Relaxed surfaces of RbGeSiSnP3 (C2/m)

Miller indices refer to the conventional cell with roughly a = 16.6 Å, b = 3.7 Å, c = 12.1 Å, beta = 100.7°. A slab's termination, or an adsorbate's site, needn't be the most stable one. Unless it was free, the lattice is the bulk crystal's, which may come from another functional.

A (001) slab (4 Ge, 12 P, 4 Rb, 4 Si and 4 Sn atoms), relaxed in r2SCAN+rVV10 with the first 14 atoms held:
28
Lattice="3.7007 0 0 -1.8503 8.2349 0 0 0 36.7682" pbc="T T F"
P 1.85 1.982 13.418
Si 0 5.606 13.612
Ge 0 3.276 14.142
P 1.85 6.425 14.666
Rb 1.85 0.392 16.527
P 0 3.264 16.45
Sn 1.85 4.973 16.931
Sn 0 1 19.838
Rb 0 5.58 20.241
P 1.85 2.708 20.318
P 1.85 7.782 22.102
Ge 1.85 2.697 22.626
Si 1.85 0.366 23.156
P 0 3.99 23.35
Sn 0 3.221 7.908
P 1.85 4.945 8.42
Rb 0 7.829 8.426
P 0 1.799 10.221
Ge 1.85 4.943 10.726
Si 1.85 2.616 11.266
P 0 6.235 11.458
P 0 7.972 25.31
Si 0 3.357 25.502
Ge 0 1.029 26.042
P 1.85 4.174 26.547
P 0 1.027 28.348
Rb 0 6.378 28.342
Sn 1.85 2.752 28.86

A (100) slab (4 Ge, 12 P, 4 Rb, 4 Si and 4 Sn atoms), relaxed in r2SCAN+rVV10:
28
Lattice="3.7007 0 0 0 12.1009 0 0 0 29.781" pbc="T T F"
P 1.85 0.739 7.998
Rb 0 6.353 8.258
Sn 1.85 3.214 8.953
P 0 9.771 8.966
Si 0 12.029 9.066
Ge 1.85 9.353 10.382
P 0 3.164 10.746
P 1.85 7.104 10.887
Ge 0 0.914 11.243
Si 1.85 10.373 12.541
P 1.85 0.503 12.674
Sn 0 6.997 12.658
Rb 1.85 3.806 13.566
P 0 9.516 13.569
P 0 2.585 16.212
Rb 1.85 8.294 16.215
Sn 0 5.104 17.123
P 1.85 11.598 17.107
Si 1.85 1.728 17.24
Ge 0 11.187 18.538
P 1.85 4.997 18.894
P 0 8.937 19.035
Ge 1.85 2.748 19.399
Si 0 0.072 20.715
P 0 2.33 20.815
Sn 1.85 8.887 20.828
Rb 0 5.748 21.523
P 1.85 11.362 21.783

A (11-2) slab (8 Ge, 24 P, 8 Rb, 8 Si and 8 Sn atoms), relaxed in r2SCAN+rVV10:
56
Lattice="8.4402 0 0 4.6103 13.6581 0 0 0 28.0448" pbc="T T F"
Rb 3.467 7.985 7.43
Sn 4.699 4.465 7.876
P 9.281 9.759 8.522
Ge 8.636 11.868 8.523
Si 4.332 1.946 8.668
P 10.05 13.639 9.066
P 2.094 1.886 9.248
P 6.47 11.976 9.277
P 2.651 5.367 9.356
P 5.935 3.148 9.792
Rb 7.795 6.006 10.085
Si 2.178 0.118 10.617
Sn 7.716 10.004 10.628
Rb 11.986 10.989 10.712
Ge 2.484 3.576 10.801
Sn 3.823 7.003 11.032
Ge 9.033 13.561 11.283
Si 4.722 3.417 11.61
P 9.164 3.706 12.342
P 9.089 11.488 12.313
P 10.101 7.363 12.441
P 5.492 13.609 12.434
P 5.201 5.346 12.647
P 5.287 1.556 12.747
Si 1.296 1.87 13.557
Rb 6.863 8.078 13.602
Ge 10.073 5.426 13.699
Sn 6.993 11.831 13.883
Sn 11.253 8.939 14.162
Ge 3.563 1.686 14.345
Rb 11.383 12.691 14.443
Si 3.899 5.242 14.488
P 8.348 5.556 15.298
P 8.434 1.766 15.398
P 4.314 7.161 15.611
P 8.144 13.407 15.603
P 4.471 3.406 15.702
P 9.157 9.282 15.732
Si 8.913 3.695 16.435
Ge 9.212 7.209 16.762
Sn 1.372 0.108 17.013
Ge 2.711 3.536 17.244
Rb 6.26 9.78 17.333
Si 3.017 6.994 17.428
Sn 10.53 10.765 17.417
Rb 5.84 1.105 17.96
P 7.7 3.964 18.253
P 2.544 1.745 18.689
P 3.101 5.225 18.796
P 3.335 8.794 18.768
P 8.196 7.131 18.979
Si 9.303 5.166 19.376
Ge 9.61 8.902 19.522
P 8.965 11.01 19.523
Sn 8.936 2.647 20.169
Rb 6.339 12.785 20.615

A (20-1) slab (4 Ge, 12 P, 4 Rb, 4 Si and 4 Sn atoms), relaxed in r2SCAN+rVV10:
28
Lattice="3.7007 0 0 1.8503 13.3035 0 0 0 28.3834" pbc="T T F"
P 3.701 11.971 7.876
P 3.701 1.967 8.101
Rb 3.701 7.619 8.617
Ge 1.85 0.723 8.9
Sn 1.85 10.845 9.221
P 1.85 4.896 9.444
Si 3.701 3.565 9.671
Si 1.85 0.164 11.233
P 1.85 12.165 11.546
Sn 1.85 6.262 11.783
Ge 3.701 3.013 11.992
Rb 3.701 9.565 12.73
P 1.85 1.779 12.802
P 3.701 5.058 13.072
P 1.85 8.245 15.312
P 3.701 11.524 15.582
Rb 1.85 3.739 15.653
Ge 1.85 10.291 16.391
Sn 3.701 7.041 16.601
P 3.701 1.138 16.837
Si 3.701 13.139 17.15
Si 1.85 9.739 18.712
P 3.701 8.407 18.94
Sn 3.701 2.458 19.162
Ge 3.701 12.58 19.483
Rb 1.85 5.685 19.767
P 1.85 11.336 20.283
P 1.85 1.332 20.507

A (31-2) slab (8 Ge, 24 P, 8 Rb, 8 Si and 8 Sn atoms), relaxed in r2SCAN+rVV10 with the first 24 atoms held:
56
Lattice="9.9311 0 0 3.9181 12.8474 0 0 0 26.5361" pbc="T T F"
P 5.419 11.171 10.789
P 0.609 1.907 11.083
Si 4.648 2.273 11.464
P 9.074 9.609 11.681
Rb 12.49 9.565 11.776
Rb 7.153 5.61 11.921
P 10.57 5.566 12.016
Si 1.146 0.055 12.233
Sn 6.623 9.384 12.399
P 5.185 0.421 12.614
Ge 10.579 3.433 12.897
P 4.293 4.004 12.907
Ge 3.078 0.059 13.639
P 13.282 12.335 13.629
P 8.472 3.071 13.922
Sn 10.952 6.955 14.137
Si 2.58 3.437 14.303
P 7.005 10.773 14.52
Rb 10.421 10.729 14.615
Rb 5.085 6.774 14.76
P 8.501 6.73 14.855
Si 9.008 1.219 15.072
P 3.116 1.584 15.453
P 2.225 5.167 15.747
P 7.596 10.088 8.014
Sn 5.366 4.05 8.139
Ge 9.884 10.44 8.06
P 3.157 0.819 8.332
P 10.976 8.549 8.281
Si 5.422 1.345 8.455
Rb 4.594 8.304 8.454
Rb 9.432 4.295 8.773
P 2.877 4.315 9.024
P 10.645 12.393 9.076
Si 7.137 11.751 9.483
Sn 8.703 8.139 9.552
Ge 2.717 2.282 10.096
P 6.35 2.642 10.143
Ge 9.053 11.76 10.822
Sn 3.132 5.747 11.201
Sn 4.512 10.592 15.335
Ge 8.522 4.579 15.714
P 7.307 0.849 16.393
Ge 1.009 1.209 16.44
Sn 8.872 8.2 16.984
Si 10.438 4.588 17.053
P 6.93 3.946 17.46
P 4.767 12.023 17.512
Rb 8.143 12.044 17.763
Si 8.234 2.146 18.081
Rb 3.05 8.035 18.082
P 10.5 2.673 18.204
P 6.599 7.79 18.255
Sn 12.208 12.288 18.397
Ge 7.691 5.899 18.476
P 9.979 6.251 18.522

A (51-3) slab (10 Ge, 30 P, 10 Rb, 10 Si and 10 Sn atoms), relaxed in r2SCAN+rVV10 with the first 28 atoms held:
70
Lattice="13.4316 0 0 -2.3872 12.1535 0 0 0 27.3893" pbc="T T F"
Si 0.896 2.62 11.533
Ge 3.982 4.197 11.838
P 9.96 9.981 12.117
Rb 5.576 10.689 12.194
Sn 11.418 0.211 12.283
P 3.021 6.293 12.388
P -0.146 4.379 12.546
P 5.592 0.971 12.624
P 0.037 11.21 12.782
Sn 7.46 5.139 12.887
Rb 10.915 6.814 12.976
P 6.53 7.522 13.053
Ge 1.464 1.153 13.332
Si 4.55 2.729 13.637
Si 1.406 5.538 13.753
Ge 4.492 7.114 14.057
P 12.857 0.745 14.337
Rb 8.473 1.453 14.413
Sn 11.928 3.128 14.503
P 3.531 9.21 14.608
P 6.101 3.888 14.843
P 0.364 7.296 14.766
P 2.934 1.974 15.001
Sn 7.97 8.056 15.106
Rb 11.425 9.731 15.195
P 7.04 10.439 15.272
Ge 1.974 4.07 15.551
Si 5.059 5.647 15.856
P 2.183 0.115 8.162
Rb 9.415 0.284 8.237
P 9.958 10.706 8.208
Sn 3.499 11.022 8.261
P 5.471 1.474 8.488
Ge 10.973 8.686 8.689
Si 0.955 10.357 8.779
P 9.483 7.165 9.222
Si -2.032 11.968 9.42
Ge 3.487 1.357 9.649
Rb 4.792 7.471 9.664
P -0.383 8.755 9.734
Sn 8.441 9.406 10.077
P 2.5 3.431 10.157
P 12.704 1.567 10.334
Rb 10.34 4.046 10.477
Sn 6.906 2.092 10.57
P 2.445 10.234 10.551
P 6.032 4.518 10.805
Ge -1.44 10.464 11.121
Si 1.636 12.062 11.469
Si 1.933 8.359 15.92
Ge 5.008 9.957 16.268
P -0.076 3.749 16.585
Sn -0.95 6.175 16.819
P 1.124 10.187 16.839
Rb 9.047 4.221 16.912
P 6.683 6.7 17.055
P 3.455 4.835 17.232
Sn 8.559 11.014 17.313
Rb 1.164 0.796 17.725
Ge 2.469 6.91 17.74
P 3.951 11.665 17.655
Si 5.601 8.452 17.969
P 9.905 1.102 18.167
Si 2.613 10.063 18.61
Ge 6.027 11.734 18.7
P 0.484 6.793 18.902
Sn 0.069 9.399 19.128
Rb 9.973 7.983 19.152
P 3.773 8.152 19.228
P 7.042 9.714 19.182

A (111) slab (8 Ge, 24 P, 8 Rb, 8 Si and 8 Sn atoms), relaxed in r2SCAN+rVV10 with the first 19 atoms held:
56
Lattice="8.4402 0 0 -1.3961 12.5769 0 0 0 29.2929" pbc="T T F"
Ge 3.848 11.203 12.307
P 2.339 1.372 12.565
Sn 1.787 8.099 12.751
P 0.37 10.343 13.189
Rb 0.788 4.424 13.25
Rb 6.256 8.153 13.832
P 6.674 2.233 13.893
Sn 5.257 4.478 14.331
P 4.705 11.205 14.517
Ge 3.196 1.374 14.775
P 3.048 7.841 14.968
Si 5.47 0.706 15.085
Si 0.763 10.691 15.41
P 3.185 3.557 15.527
Ge 3.037 10.024 15.72
P 1.528 0.193 15.978
Sn 0.975 6.92 16.164
P -0.441 9.164 16.602
Rb -0.023 3.245 16.663
P 3.772 11.365 7.728
P 5.181 5.693 8.343
Si 7.506 2.131 8.375
Ge 5.491 3.477 8.454
Si 3.974 0.213 9.028
P 3.447 2.432 9.049
Ge 6.373 0.159 9.215
Sn 2.465 9.496 9.203
Rb 1.812 5.481 9.282
Rb 6.63 9.376 9.355
P 0.946 11.56 9.928
P 7.546 3.172 10.469
Sn 6.115 5.554 10.717
Ge 4.059 2.5 11.368
P 3.836 9.073 11.413
P 5.721 12.263 11.38
Si 6.341 1.768 11.747
P 4.015 4.713 12.035
Si 1.549 11.864 12.055
P 5.864 1.084 17.304
Rb 5.403 6.912 17.262
P 3.996 10.002 17.81
Sn 4.381 3.268 17.886
Ge 2.398 0.149 18.109
Si 3.285 12.042 18.345
P 2.278 6.743 18.578
Si -0.033 9.557 18.821
Ge 2.293 9.029 19.087
P 2.373 2.175 19.189
P -0.497 11.649 19.483
Sn 0.126 5.968 19.739
P 7.272 8.03 19.961
Rb 7.408 1.729 20.278
P 3.445 11.928 20.628
Rb 4.443 6.902 21.247
P 2.921 9.919 21.168
Sn 2.471 0.393 21.259

A (11-1) slab (8 Ge, 24 P, 8 Rb, 8 Si and 8 Sn atoms), relaxed in r2SCAN+rVV10 with the first 21 atoms held:
56
Lattice="8.4402 0 0 5.4215 12.2888 0 0 0 29.9691" pbc="T T F"
Sn 7.793 9.042 12.479
P 9.157 2.429 12.568
Si 1.348 0.385 13.25
P 5.052 3.883 13.194
Rb 12.262 9.686 13.348
P 10.003 5.891 13.818
Ge 3.622 0.002 13.878
Ge 10.014 3.658 14.405
P 9.054 10.059 14.466
Rb 6.794 6.263 14.935
Si 3.847 3.275 15.034
P 5.565 12.066 15.09
P 4.478 1.232 15.716
Sn 11.264 6.908 15.805
Sn 6.982 9.957 15.972
P 8.346 3.344 16.061
Si 8.977 1.3 16.743
P 4.24 4.798 16.687
Rb 11.451 10.601 16.841
P 9.191 6.806 17.31
Ge 2.81 0.917 17.371
Rb 8.212 3.681 7.695
P 7.379 10.311 8.136
Sn 3.737 3.26 8.178
P 6 0.388 8.998
Sn 8.47 8.316 9.023
P 1.847 1.561 9.067
Rb 4.35 9.471 9.103
P 5.749 2.401 9.713
Si 7.724 11.77 9.755
P 2.532 4.77 10.066
Ge 9.994 11.531 10.486
P 9.988 9.219 10.893
Ge 2.395 2.678 11.001
Rb 7.702 5.222 11.34
P 6.423 11.189 11.562
Si 4.641 2.269 11.706
Sn 3.647 5.966 12.158
P 5.366 0.294 12.416
Ge 9.211 4.565 17.899
P 8.122 11.016 18.098
P 7.58 0.768 18.378
Si 3.097 4.08 18.458
Rb 6.002 7.23 18.924
P 3.944 2.078 19.061
Sn 10.439 7.746 19.426
Sn 5.899 11.101 19.552
P 7.682 4.223 19.723
Si 8.515 2.1 19.905
P 3.386 5.467 20.197
Ge 2.283 2.245 20.703
Ge 9.14 5.44 21.142
P 8.556 7.591 21.168
Rb 9.34 11.034 21.302
P 0.772 0.639 21.539
Si 2.625 4.258 22.013

A (11-1) slab (8 Ge, 24 P, 8 Rb, 8 Si and 8 Sn atoms), relaxed in r2SCAN+rVV10 with the first 21 atoms held:
56
Lattice="8.4402 0 0 5.4215 12.2888 0 0 0 29.9691" pbc="T T F"
Sn 7.793 9.042 12.479
P 9.157 2.429 12.568
Si 1.348 0.385 13.25
P 5.052 3.883 13.194
Rb 12.262 9.686 13.348
P 10.003 5.891 13.818
Ge 3.622 0.002 13.878
Ge 10.014 3.658 14.405
P 9.054 10.059 14.466
Rb 6.794 6.263 14.935
Si 3.847 3.275 15.034
P 5.565 12.066 15.09
P 4.478 1.232 15.716
Sn 11.264 6.908 15.805
Sn 6.982 9.957 15.972
P 8.346 3.344 16.061
Si 8.977 1.3 16.743
P 4.24 4.798 16.687
Rb 11.451 10.601 16.841
P 9.191 6.806 17.31
Ge 2.81 0.917 17.371
Rb 8.216 3.728 7.703
P 7.371 10.318 8.128
Sn 3.746 3.26 8.188
P 5.929 0.407 8.962
Sn 8.462 8.324 9.02
P 1.833 1.571 9.061
Rb 4.346 9.529 9.114
P 5.766 2.411 9.726
Si 7.704 11.774 9.753
P 2.53 4.773 10.068
Ge 9.969 11.541 10.487
P 9.978 9.229 10.888
Ge 2.393 2.677 10.996
Rb 7.704 5.226 11.348
P 6.413 11.183 11.571
Si 4.641 2.27 11.706
Sn 3.646 5.965 12.159
P 5.365 0.294 12.412
Ge 9.222 4.562 17.892
P 8.122 11.016 18.098
P 7.588 0.769 18.388
Si 3.098 4.086 18.461
Rb 6.01 7.228 18.917
P 3.942 2.08 19.061
Sn 10.438 7.741 19.428
Sn 5.91 11.104 19.566
P 7.704 4.225 19.728
Si 8.521 2.101 19.913
P 3.401 5.476 20.197
Ge 2.301 2.261 20.718
Ge 9.167 5.429 21.149
P 8.563 7.582 21.174
Rb 9.391 11.044 21.272
P 0.786 0.65 21.541
Si 2.659 4.267 22.032

A (51-3) slab (10 Ge, 30 P, 10 Rb, 10 Si and 10 Sn atoms), relaxed in r2SCAN+rVV10 with the first 28 atoms held:
70
Lattice="13.4316 0 0 -2.3872 12.1535 0 0 0 27.7783" pbc="T T F"
Si -2.001 11.857 11.728
Ge 3.472 1.28 12.033
P 9.451 7.064 12.312
Rb 5.066 7.772 12.388
Sn 8.521 9.447 12.478
P 2.512 3.376 12.583
P 12.776 1.462 12.741
P 2.695 10.207 12.818
P -0.472 8.293 12.976
Sn 6.95 2.221 13.081
Rb 10.405 3.897 13.171
P 6.02 4.605 13.247
Ge -1.433 10.389 13.527
Si 1.653 11.966 13.831
Si 0.896 2.62 13.947
Ge 3.982 4.197 14.252
P 9.96 9.981 14.531
Rb 5.576 10.689 14.608
Sn 11.418 0.211 14.697
P 3.021 6.293 14.802
P 5.592 0.971 15.037
P -0.146 4.379 14.96
P 0.037 11.21 15.195
Sn 7.46 5.139 15.3
Rb 10.915 6.814 15.39
P 6.53 7.522 15.466
Ge 1.464 1.153 15.746
Si 4.55 2.729 16.05
Rb 3.974 1.315 7.765
P 9.416 7.803 8.389
Sn 3.011 8.002 8.435
P -0.722 9.316 8.363
P 2.591 10.596 8.721
Ge 10.43 5.789 8.878
Si 0.428 7.377 8.967
P 8.926 4.264 9.389
Si 10.868 9.038 9.615
Ge 0.585 10.513 9.867
P -0.934 5.815 9.96
Rb 4.515 4.815 10.186
Sn 7.923 6.551 10.242
P 2.01 0.468 10.362
Rb 9.772 1.018 10.4
P 9.822 10.81 10.539
P 1.929 7.282 10.74
Sn 4.044 11.311 10.774
P 5.497 1.603 10.965
Ge 11.475 7.542 11.319
Si 1.144 9.104 11.686
Si 1.405 5.482 16.092
Ge 4.505 7.044 16.46
P 12.87 0.829 16.813
Sn 11.936 3.275 17.004
P 0.62 7.304 17.038
P 6.159 3.776 17.239
Rb 8.596 1.415 17.378
P 2.926 1.964 17.416
Sn 8.058 8.035 17.536
Rb 11.465 9.771 17.592
P 3.483 8.771 17.819
Ge 1.964 4.073 17.911
Si 5.113 5.548 18.164
P 7.055 10.322 18.389
Si 2.121 7.209 18.811
Ge 5.551 8.797 18.9
P -0.042 3.99 19.058
Sn -0.462 6.584 19.343
P 3.271 5.27 19.416
P 6.565 6.783 19.39
Rb 0.962 1.117 20.013

A (51-2) slab (10 Ge, 30 P, 10 Rb, 10 Si and 10 Sn atoms), relaxed in r2SCAN+rVV10 with the first 25 atoms held:
70
Lattice="13.4316 0 0 -4.9362 11.3596 0 0 0 28.2725" pbc="T T F"
Si 5.475 11.097 11.825
Sn 3.075 8.088 11.965
P 1.594 2.789 12.111
P 8.86 1.164 12.699
Ge -0.444 1.895 12.725
Rb 5.979 3.015 12.787
P 11.517 3.701 13.17
P 7.513 7.849 13.2
Rb -0.38 8.534 13.582
Ge 6.043 9.655 13.644
P -3.261 10.386 13.67
Si 9.902 2.53 14.2
P 4.005 8.761 14.258
Sn 2.565 10.88 14.339
Sn 2.524 3.461 14.404
Si 0.123 0.452 14.544
P 1.084 5.581 14.486
P 8.35 3.956 15.073
Ge -0.954 4.687 15.099
Rb 5.469 5.808 15.161
P -2.425 6.493 15.544
P 7.003 10.641 15.574
Ge 10.469 1.087 16.018
P 1.165 1.818 16.045
Rb -0.89 11.327 15.957
Rb 1.971 2.497 7.766
P -2.486 7.108 8.039
P 5.011 6.885 8.082
Ge 6.302 5.095 8.732
P 7.909 8.994 8.676
P 5.088 3.26 8.878
Si 9.288 7.247 9.472
Sn 3.499 5.27 9.629
Si 5.948 8.33 9.565
Sn -1.49 8.928 9.574
P -2.814 11.196 9.67
Rb 6.412 0.13 9.863
P 8.042 5.436 10.228
P 4.397 9.79 10.323
Ge 8.552 10.469 10.377
Rb -0.351 5.42 10.675
P 12.02 0.936 10.781
Ge 6.486 6.88 11.332
P -2.931 7.628 11.368
P 4.488 5.897 11.947
Sn 3.033 0.628 11.967
Si 9.091 9.094 12.231
Si 9.429 5.249 16.514
P 8.409 0.27 16.692
Sn 6.998 2.458 16.837
Sn 2.026 6.298 16.754
Si -0.387 3.229 16.913
P 0.606 8.503 16.977
P 8.049 6.754 17.319
Ge -1.485 7.558 17.432
Rb 5.068 8.697 17.582
P 11.446 2.027 17.97
Ge 10.029 3.86 18.356
P 0.705 4.598 18.376
P -3.094 8.803 18.703
Rb 3.566 2.825 18.798
P 7.934 3.275 19.139
Si -0.808 6.094 19.134
Si 9.236 6.897 19.297
Sn 6.85 5.66 19.403
Sn 1.098 8.242 19.535
P -0.215 10.457 19.822
P 10.741 5.285 20.07
Rb 7.979 0.181 20.174
Ge -1.623 8.883 20.597

A (51-2) slab (10 Ge, 30 P, 10 Rb, 10 Si and 10 Sn atoms), relaxed in r2SCAN+rVV10 with the first 26 atoms held:
70
Lattice="13.4316 0 0 -4.9362 11.3596 0 0 0 28.1155" pbc="T T F"
P -2.934 9.286 11.668
Rb 3.536 2.76 12.081
Ge 9.959 3.88 12.143
Si 8.882 8.115 12.699
P 7.921 2.986 12.756
Sn 6.482 5.106 12.838
Sn 1.504 9.046 12.903
Si -0.896 6.037 13.043
P 0.064 11.166 12.985
P 7.33 9.541 13.572
Ge -1.974 10.272 13.598
Rb 9.385 0.033 13.66
P 1.492 0.718 14.043
P 10.92 4.866 14.073
Rb 3.027 5.552 14.456
Ge 9.45 6.672 14.517
P 0.146 7.403 14.544
P 7.411 5.778 15.131
Si 8.372 10.907 15.073
Sn 5.972 7.898 15.213
Sn 5.93 0.479 15.277
P 4.491 2.599 15.359
Si -1.406 8.83 15.417
Ge 2.453 1.705 15.973
Rb 8.876 2.825 16.034
P -3.021 7.659 16.447
Sn 8.45 1.659 7.377
Si 10.341 3.297 8.204
Rb 4.761 4.364 8.334
P 0.899 4.502 8.321
Rb -2.797 10.271 8.544
P 12.96 0.932 8.693
P 8.272 4.199 8.813
Ge -1.319 4.713 9.01
P -2.54 6.681 9.329
P 0.895 2.461 9.448
P 8.903 0.326 9.597
Ge 10.908 1.543 9.694
Sn 1.893 6.023 10.334
Sn 7.173 2.195 10.378
Si 9.323 5.435 10.384
P 0.605 8.29 10.51
Si -0.495 3.477 10.933
Rb 4.881 8.613 10.906
P 7.767 6.808 11.235
Ge -1.44 7.509 11.226
P 11.491 2.107 11.91
P 0.732 4.683 12.324
P 11.68 0.902 15.791
P 0.921 3.477 16.206
Ge 8.915 9.435 16.89
P -0.291 10.136 16.881
Si -0.524 2.108 17.183
Rb 2.595 8.331 17.209
P 6.87 8.655 17.606
Si 3.089 0.15 17.731
Sn 5.239 3.39 17.737
Sn 5.582 10.922 17.781
Ge 1.504 4.042 18.422
P 3.509 5.259 18.519
P 11.517 3.124 18.668
P -3.416 10.264 18.787
Ge 0.299 0.872 19.105
P 4.14 1.386 19.302
P -0.548 4.653 19.423
Rb 10.273 6.673 19.572
P 11.513 1.083 19.795
Rb 7.651 1.22 19.782
Si 2.071 2.288 19.912
Sn 3.962 3.926 20.738

A (310) slab (8 Ge, 24 P, 8 Rb, 8 Si and 8 Sn atoms), relaxed in r2SCAN+rVV10 with the first 21 atoms held:
56
Lattice="9.9311 0 0 -1.876 11.9546 0 0 0 27.6556" pbc="T T F"
P 5.377 10.937 11.643
P 3.28 7.835 12.135
P -0.375 9.634 12.092
Rb 6.696 7.752 12.197
Ge 3.27 10.132 12.373
Sn 0.829 7.297 12.66
Sn 5.158 4.333 13.035
Ge 2.716 1.498 13.323
Rb 9.222 3.878 13.498
P 6.362 1.996 13.603
P 2.707 3.795 13.561
P 0.609 0.693 14.053
Si -0.73 10.471 14.185
Si 4.648 0.834 14.562
P 3.309 10.612 14.694
P 7.487 9.31 15.144
Rb 4.627 7.427 15.249
P 1.211 7.511 15.186
Ge 1.202 9.807 15.424
Sn 8.692 6.972 15.712
Sn 3.089 4.009 16.087
Rb -1.294 9.022 7.946
P 6.909 11.882 8.029
P 5.28 1.345 8.199
Si 7.561 1.729 8.534
Si 3.417 11.215 8.784
P 5.62 8.152 8.938
P 1.749 9.876 9.157
Ge 5.555 10.403 9.198
Sn 7.39 4.334 9.463
Sn 3.194 7.567 9.54
Rb 1.479 4.13 10.009
Ge 4.772 1.886 10.438
P 4.911 4.185 10.406
P 8.373 2.182 10.641
P 2.658 1.03 11.013
Si 1.318 10.8 11.193
Si 6.7 1.137 11.608
Ge 0.696 1.224 16.298
P 4.32 1.682 16.652
P 0.603 3.486 16.687
Rb 7.186 3.482 17.179
P 8.707 0.334 17.313
Si 7.188 10.062 17.251
Si 2.592 0.513 17.526
P 1.239 10.281 17.718
P 5.501 8.989 18.205
P -0.878 7.135 18.353
Rb 2.495 7.058 18.538
Ge -0.812 9.428 18.511
Sn 6.552 6.849 18.845
Sn 0.947 3.59 19.343
Rb 4.015 11.947 19.326
Ge 9.66 0.938 19.377
P 2.03 1.146 19.616
P 8.661 2.599 20.401
